Relaxed crystal structures

Y5Te4I (I4/m), relaxed in r2SCAN+rVV10:
{"group": "I4/m", "cell": {"a": 9.887, "c": 6.065}, "sites": [["Y", "2a", 0, 0, 0], ["Y", "8h", 0.1528, 0.4095, 0], ["I", "2b", 0, 0, 0.5], ["Te", "8h", 0.1264, 0.7163, 0]]}

Ge3Te4 (R-3m), no spin, relaxed in r2SCAN+rVV10:
{"group": "R-3m", "cell": {"a": 4.008, "c": 41.066}, "sites": [["Ge", "3a", 0, 0, 0], ["Ge", "6c", 0, 0, 0.424], ["Te", "6c", 0, 0, 0.128], ["Te", "6c", 0, 0, 0.2913]]}
